Relaxed structures from a DFT study of the gas-phase silylation MoO2F2 + Si2H6 → MoO2(SiH3)F + SiH3F

They can include metastable forms and fragments. Learned potentials proposed many of the starting structures.

A free molecule (1 F, 3 H, 1 Mo, 2 O and 1 Si atoms, singlet), relaxed in ωB97X-D3(BJ):
8
pbc="F F F"
Mo 0.462 0.886 -0.825
F -0.824 2.139 -1.27
O 1.773 1.439 0.041
O 1.005 -0.094 -2.057
Si -0.468 -0.853 0.8
H -1.636 -1.516 0.165
H 0.588 -1.846 1.108
H -0.901 -0.155 2.038
